Relaxed structures: Fm-3m Pt(100) on Cmcm ZrSi(010)

9 cells of Pt(100) on 5 of ZrSi(010), with [01-1] along [10-2]; the film is strained by +0.8% and +0.5% in the plane and −0.9% along its normal. The learned potential PET-MAD placed the film on the substrate, for up to three pairs of terminations. DFT then relaxed up to 6 Å on each side of the interface, with the rest of the substrate held and the rest of the film rigid, and the same atoms of each slab alone.

The interface (Pt54Si30Zr30), relaxed in r2SCAN+rVV10:
114
Lattice="-7.5011 3.7628 0 -3.7506 -7.5257 0 0 0 38.4" pbc="T T F"
Si -10.316 -3.765 6.816
Si -6.565 -3.765 6.816
Si -2.815 -3.765 6.816
Si -6.565 -0.002 6.816
Si -2.815 -0.002 6.816
Zr -4.69 -5.646 7.329
Zr -8.441 -1.883 7.329
Zr -4.69 -1.883 7.329
Zr -0.939 -1.883 7.329
Zr -4.69 1.879 7.329
Zr -10.314 -3.763 9.514
Zr -6.564 -3.763 9.514
Zr -2.813 -3.763 9.514
Zr -6.564 -0.001 9.514
Zr -2.813 -0.001 9.514
Si -4.689 -5.643 10.115
Si -8.44 -1.88 10.115
Si -4.689 -1.88 10.115
Si -0.938 -1.88 10.115
Si -4.689 1.882 10.115
Si -6.564 -5.644 11.676
Si -2.813 -5.644 11.676
Si -6.564 -1.881 11.676
Si -2.813 -1.881 11.676
Si -6.564 1.881 11.676
Zr -8.439 -3.763 12.348
Zr -4.688 -3.763 12.348
Zr -8.439 0 12.348
Zr -4.688 0 12.348
Zr -0.938 0 12.348
Zr -6.564 -5.644 14.426
Zr -2.813 -5.644 14.426
Zr -6.564 -1.881 14.426
Zr -2.813 -1.881 14.426
Zr -6.564 1.881 14.426
Si -8.439 -3.763 15.098
Si -4.688 -3.763 15.098
Si -8.439 0 15.098
Si -4.688 0 15.098
Si -0.938 0 15.098
Si -6.565 -3.758 16.622
Si -2.813 -3.767 16.622
Si -2.813 0 16.638
Si -10.317 -3.769 16.651
Si -6.561 0.007 16.651
Zr -4.697 -5.649 17.293
Zr -8.439 -1.881 17.321
Zr -4.681 -1.877 17.294
Zr -8.439 1.869 17.342
Zr -4.689 1.894 17.342
Zr -2.802 -3.8 19.348
Zr -6.578 -3.723 19.348
Zr -10.36 -3.753 19.433
Zr -6.52 -0.009 19.434
Zr -2.815 0 19.393
Si -4.742 -5.605 20.008
Si -4.639 -1.92 20.01
Si -8.44 -1.88 20.097
Si -8.444 1.847 20.173
Si -4.686 1.917 20.174
Pt -3.038 -5.506 21.601
Pt -6.473 -5.405 21.609
Pt -2.904 -2.118 21.609
Pt -6.342 -2.018 21.604
Pt -8.478 -3.646 21.663
Pt -8.402 -0.116 21.664
Pt -4.561 0 21.658
Pt -1.068 0.003 21.655
Pt -6.566 1.883 21.753
Pt -4.695 -3.766 23.387
Pt -8.522 1.45 23.84
Pt -4.62 2.313 23.84
Pt -10.761 -3.694 23.872
Pt -6.132 -0.071 23.87
Pt -5.824 -6.331 23.97
Pt -7.27 -2.603 23.964
Pt -9.622 -1.163 23.964
Pt -3.571 -1.201 23.97
Pt -4.023 -5.592 25.817
Pt -6.519 -4.435 25.8
Pt -2.875 -3.095 25.8
Pt -5.371 -1.937 25.819
Pt -6.572 1.88 25.808
Pt -9.047 -3.165 25.884
Pt -7.846 -0.6 25.884
Pt -1.547 -0.615 25.878
Pt -4.098 0.611 25.877
Pt -5.947 -6.273 27.769
Pt -8.447 -5.019 27.769
Pt -10.948 -3.765 27.769
Pt -4.697 -3.765 27.769
Pt -7.197 -2.51 27.769
Pt -9.697 -1.256 27.769
Pt -3.446 -1.256 27.769
Pt -5.947 -0.002 27.769
Pt -8.447 1.253 27.769
Pt -4.07 -5.646 29.71
Pt -6.571 -4.391 29.71
Pt -9.071 -3.137 29.71
Pt -2.82 -3.137 29.71
Pt -5.32 -1.883 29.71
Pt -7.821 -0.628 29.71
Pt -1.57 -0.628 29.71
Pt -4.07 0.626 29.71
Pt -6.571 1.88 29.71
Pt -5.945 -6.271 31.603
Pt -8.445 -5.017 31.603
Pt -10.945 -3.762 31.603
Pt -4.695 -3.762 31.603
Pt -7.195 -2.508 31.603
Pt -9.695 -1.254 31.603
Pt -3.444 -1.254 31.603
Pt -5.945 0 31.603
Pt -8.445 1.255 31.603

The strained slab of Fm-3m Pt(100) alone (Pt54), relaxed in r2SCAN+rVV10:
54
Lattice="-7.5011 3.7628 0 -3.7506 -7.5257 0 0 0 23.04" pbc="T T F"
Pt -4.079 -5.648 6.732
Pt -6.579 -4.394 6.732
Pt -9.08 -3.14 6.732
Pt -2.829 -3.14 6.732
Pt -5.329 -1.885 6.732
Pt -7.83 -0.631 6.732
Pt -1.579 -0.631 6.732
Pt -4.079 0.623 6.732
Pt -6.579 1.877 6.732
Pt -5.954 -6.275 8.638
Pt -8.455 -5.021 8.638
Pt -10.955 -3.767 8.638
Pt -4.704 -3.767 8.638
Pt -7.204 -2.513 8.638
Pt -9.705 -1.258 8.638
Pt -3.454 -1.258 8.638
Pt -5.954 -0.004 8.638
Pt -8.455 1.25 8.638
Pt -4.08 -5.649 10.567
Pt -6.58 -4.395 10.567
Pt -9.081 -3.141 10.567
Pt -2.829 -3.141 10.567
Pt -5.33 -1.886 10.567
Pt -7.83 -0.632 10.567
Pt -1.579 -0.632 10.567
Pt -4.08 0.622 10.567
Pt -6.58 1.876 10.567
Pt -5.955 -6.277 12.488
Pt -8.456 -5.023 12.488
Pt -10.956 -3.768 12.488
Pt -4.705 -3.768 12.488
Pt -7.205 -2.514 12.488
Pt -9.706 -1.26 12.488
Pt -3.455 -1.26 12.488
Pt -5.955 -0.005 12.488
Pt -8.456 1.249 12.488
Pt -4.079 -5.649 14.429
Pt -6.579 -4.395 14.429
Pt -9.079 -3.141 14.429
Pt -2.828 -3.141 14.429
Pt -5.329 -1.886 14.429
Pt -7.829 -0.632 14.429
Pt -1.578 -0.632 14.429
Pt -4.079 0.622 14.429
Pt -6.579 1.877 14.429
Pt -5.953 -6.275 16.322
Pt -8.454 -5.02 16.322
Pt -10.954 -3.766 16.322
Pt -4.703 -3.766 16.322
Pt -7.203 -2.512 16.322
Pt -9.704 -1.258 16.322
Pt -3.453 -1.258 16.322
Pt -5.953 -0.003 16.322
Pt -8.454 1.251 16.322
